Relaxed structures from a DFT study of the CsCl-type RuAl(110) / 7.9 N atoms per nm² / CsCl-type RuAl(110) junction

They can include metastable forms and reference structures, such as a clean host or a free molecule. Learned potentials proposed many of the starting structures, and made any amorphous part.

One of the parted halves (Al30N3Ru30), relaxed in r2SCAN with the first 20 atoms held:
63
Lattice="7.3069 0 0 2.4356 8.6113 0 0 0 33" pbc="T T F"
Ru 3.811 0.22 23.753
Al 6.246 1.081 23.753
Ru 1.375 1.942 23.753
Al 3.811 2.803 23.753
Ru 6.246 3.664 23.753
Al 1.375 4.526 23.753
Ru 3.811 5.387 23.753
Al 6.246 6.248 23.753
Ru 8.682 7.109 23.753
Al 3.811 7.97 23.753
Ru 0.157 0.22 25.863
Al 2.593 1.081 25.863
Ru 5.029 1.942 25.863
Al 7.464 2.803 25.863
Ru 2.593 3.664 25.863
Al 5.029 4.526 25.863
Ru 7.464 5.387 25.863
Al 2.593 6.248 25.863
Ru 5.029 7.109 25.863
Al 7.464 7.97 25.863
N 7.923 3.362 14.246
N 4.597 3.971 14.217
N 7.134 7.486 14.218
Ru 6.253 3.65 15.11
Ru 3.834 0.162 15.237
Ru 1.282 1.956 15.266
Al 3.726 2.646 15.323
Ru 3.901 5.334 15.262
Ru 8.655 7.163 15.256
Al 3.779 7.967 15.342
Al 1.482 4.668 15.355
Al 6.231 6.218 15.436
Al 6.243 1.059 15.493
Ru 0.156 0.208 17.437
Ru 5.031 1.967 17.389
Ru 2.6 3.663 17.361
Ru 7.459 5.367 17.38
Ru 5.032 7.123 17.407
Al 2.585 1.076 17.511
Al 7.493 2.795 17.49
Al 5.01 4.54 17.49
Al 2.598 6.253 17.511
Al 7.463 7.972 17.474
Al 6.249 1.088 19.543
Al 3.812 2.807 19.527
Ru 6.251 3.668 19.538
Al 1.38 4.525 19.523
Al 6.239 6.247 19.531
Al 3.815 7.969 19.547
Ru 3.823 0.222 19.555
Ru 1.38 1.953 19.564
Ru 3.809 5.381 19.558
Ru 8.669 7.105 19.556
Ru 0.157 0.222 21.652
Al 2.596 1.078 21.659
Ru 5.028 1.947 21.653
Al 7.459 2.807 21.658
Ru 2.594 3.667 21.652
Al 5.034 4.524 21.656
Ru 7.467 5.385 21.652
Al 2.594 6.251 21.658
Ru 5.032 7.108 21.652
Al 7.464 7.971 21.663

One of the parted halves (Al25N3Ru25), relaxed in r2SCAN with the first 20 atoms held:
53
Lattice="7.3069 0 0 2.4356 8.6113 0 0 0 33" pbc="T T F"
Ru 3.653 0 6.5
Al 6.089 0.861 6.5
Ru 1.218 1.722 6.5
Al 3.653 2.583 6.5
Ru 6.089 3.445 6.5
Al 1.218 4.306 6.5
Ru 3.653 5.167 6.5
Al 6.089 6.028 6.5
Ru 8.525 6.889 6.5
Al 3.653 7.75 6.5
Ru 0 0 8.609
Al 2.436 0.861 8.609
Ru 4.871 1.722 8.609
Al 7.307 2.583 8.609
Ru 2.436 3.445 8.609
Al 4.871 4.306 8.609
Ru 7.307 5.167 8.609
Al 2.436 6.028 8.609
Ru 4.871 6.889 8.609
Al 7.307 7.75 8.609
Ru 3.657 0.006 10.699
Al 6.086 0.865 10.716
Ru 1.218 1.723 10.719
Al 3.658 2.577 10.719
Ru 6.086 3.437 10.704
Al 8.514 4.305 10.712
Ru 3.641 5.158 10.705
Al 6.092 6.024 10.703
Ru 8.533 6.892 10.704
Al 3.656 7.751 10.699
Al 2.465 0.854 12.772
Al 7.287 2.597 12.771
Al 4.879 4.308 12.752
Ru 7.312 5.179 12.844
Al 2.431 6.028 12.788
Ru 4.863 6.877 12.816
Al 7.296 7.742 12.75
Ru 0.006 0.021 12.859
Ru 4.878 1.716 12.889
Ru 2.43 3.424 12.867
Al 8.511 4.276 14.817
Al 3.648 7.729 14.765
Al 6.006 0.705 14.925
Al 3.764 2.727 14.894
Al 6.055 6.023 14.912
Ru 3.558 0.01 14.996
Ru 6.184 3.393 15
Ru 3.624 5.221 15.002
Ru 8.543 6.835 15.023
Ru 1.228 1.708 15.149
N 2.899 1.423 16.009
N 6.876 2.021 16.038
N 2.103 5.549 16.035

One of the parted halves (Al25N2Ru25), relaxed in r2SCAN with the first 20 atoms held:
52
Lattice="7.3069 0 0 2.4356 8.6113 0 0 0 33" pbc="T T F"
Ru 3.811 0.22 23.753
Al 6.246 1.081 23.753
Ru 1.375 1.942 23.753
Al 3.811 2.803 23.753
Ru 6.246 3.664 23.753
Al 1.375 4.526 23.753
Ru 3.811 5.387 23.753
Al 6.246 6.248 23.753
Ru 8.682 7.109 23.753
Al 3.811 7.97 23.753
Ru 0.157 0.22 25.863
Al 2.593 1.081 25.863
Ru 5.029 1.942 25.863
Al 7.464 2.803 25.863
Ru 2.593 3.664 25.863
Al 5.029 4.526 25.863
Ru 7.464 5.387 25.863
Al 2.593 6.248 25.863
Ru 5.029 7.109 25.863
Al 7.464 7.97 25.863
N 3.454 2.363 16.358
N 6.604 6.687 16.357
Ru 0.158 0.219 17.42
Ru 4.954 1.99 17.371
Ru 2.601 3.666 17.37
Ru 7.457 5.383 17.37
Ru 5.105 7.059 17.372
Al 2.482 1.007 17.461
Al 7.412 2.793 17.451
Al 2.646 6.257 17.451
Al 7.577 8.043 17.461
Al 5.029 4.525 17.567
Ru 3.811 0.219 19.486
Ru 1.383 1.97 19.535
Ru 6.24 3.671 19.538
Ru 3.817 5.378 19.538
Ru 8.674 7.079 19.535
Al 6.281 1.061 19.569
Al 3.798 2.787 19.574
Al 1.375 4.525 19.63
Al 6.259 6.262 19.574
Al 3.777 7.988 19.569
Al 2.596 1.077 21.637
Ru 5.029 1.937 21.647
Ru 5.028 7.113 21.647
Al 7.461 7.973 21.637
Ru 0.157 0.22 21.663
Al 7.463 2.804 21.654
Ru 2.6 3.657 21.671
Al 5.029 4.525 21.668
Ru 7.457 5.393 21.672
Al 2.594 6.246 21.654

One of the parted halves (Al25N2Ru25), relaxed in r2SCAN with the first 20 atoms held:
52
Lattice="7.3069 0 0 2.4356 8.6113 0 0 0 33" pbc="T T F"
Ru 3.653 0 6.5
Al 6.089 0.861 6.5
Ru 1.218 1.722 6.5
Al 3.653 2.583 6.5
Ru 6.089 3.445 6.5
Al 1.218 4.306 6.5
Ru 3.653 5.167 6.5
Al 6.089 6.028 6.5
Ru 8.525 6.889 6.5
Al 3.653 7.75 6.5
Ru 0 0 8.609
Al 2.436 0.861 8.609
Ru 4.871 1.722 8.609
Al 7.307 2.583 8.609
Ru 2.436 3.445 8.609
Al 4.871 4.306 8.609
Ru 7.307 5.167 8.609
Al 2.436 6.028 8.609
Ru 4.871 6.889 8.609
Al 7.307 7.75 8.609
Ru 3.648 0.008 10.691
Al 6.091 0.862 10.709
Ru 1.218 1.728 10.715
Al 3.651 2.589 10.726
Ru 6.09 3.446 10.699
Al 1.222 4.304 10.726
Ru 3.655 5.164 10.715
Al 6.089 6.031 10.709
Ru 8.533 6.884 10.691
Al 3.655 7.752 10.694
Al 7.309 7.753 12.733
Al 2.45 0.879 12.789
Ru 4.865 1.696 12.829
Al 7.275 2.605 12.794
Al 4.907 4.29 12.794
Ru 7.317 5.199 12.828
Al 2.425 6.016 12.789
Ru 4.867 6.899 12.825
Ru 2.444 8.607 12.825
Ru 2.438 3.447 12.877
Al 3.656 7.754 14.795
Al 6.145 0.875 14.912
Al 3.768 2.661 14.902
Ru 6.092 3.449 14.943
Al 8.416 4.236 14.901
Al 6.039 6.022 14.912
Ru 3.649 0.001 14.992
Ru 1.296 1.677 14.991
Ru 3.582 5.22 14.992
Ru 8.535 6.895 14.992
N 2.795 1.302 16.006
N 2.082 5.593 16.006

One of the parted halves (Al25N3Ru25), relaxed in r2SCAN with the first 20 atoms held:
53
Lattice="7.3069 0 0 2.4356 8.6113 0 0 0 33" pbc="T T F"
Ru 3.811 0.22 23.753
Al 6.246 1.081 23.753
Ru 1.375 1.942 23.753
Al 3.811 2.803 23.753
Ru 6.246 3.664 23.753
Al 1.375 4.526 23.753
Ru 3.811 5.387 23.753
Al 6.246 6.248 23.753
Ru 8.682 7.109 23.753
Al 3.811 7.97 23.753
Ru 0.157 0.22 25.863
Al 2.593 1.081 25.863
Ru 5.029 1.942 25.863
Al 7.464 2.803 25.863
Ru 2.593 3.664 25.863
Al 5.029 4.526 25.863
Ru 7.464 5.387 25.863
Al 2.593 6.248 25.863
Ru 5.029 7.109 25.863
Al 7.464 7.97 25.863
N 6.677 1.641 16.324
N 6.578 6.724 16.326
N 3.347 2.238 16.353
Ru 5.017 1.952 17.214
Ru 7.444 5.438 17.339
Ru 7.367 0.268 17.363
Al 7.547 2.956 17.437
Ru 2.688 3.651 17.367
Ru 5.057 7.052 17.361
Al 2.481 0.934 17.469
Al 2.625 6.25 17.451
Al 7.477 7.997 17.546
Al 5.033 4.544 17.598
Ru 3.816 0.238 19.495
Ru 1.369 1.946 19.474
Ru 6.24 3.641 19.505
Ru 3.818 5.397 19.547
Ru 8.676 7.095 19.519
Al 6.266 1.065 19.591
Al 3.781 2.808 19.591
Al 1.385 4.532 19.612
Al 6.251 6.246 19.575
Al 3.801 7.966 19.611
Al 2.588 1.086 21.643
Ru 5.028 1.941 21.644
Al 7.467 2.798 21.647
Ru 0.16 0.227 21.659
Ru 2.589 3.657 21.663
Al 5.025 4.523 21.664
Ru 7.455 5.383 21.659
Al 2.59 6.25 21.66
Ru 5.04 7.117 21.657
Al 7.474 7.969 21.65
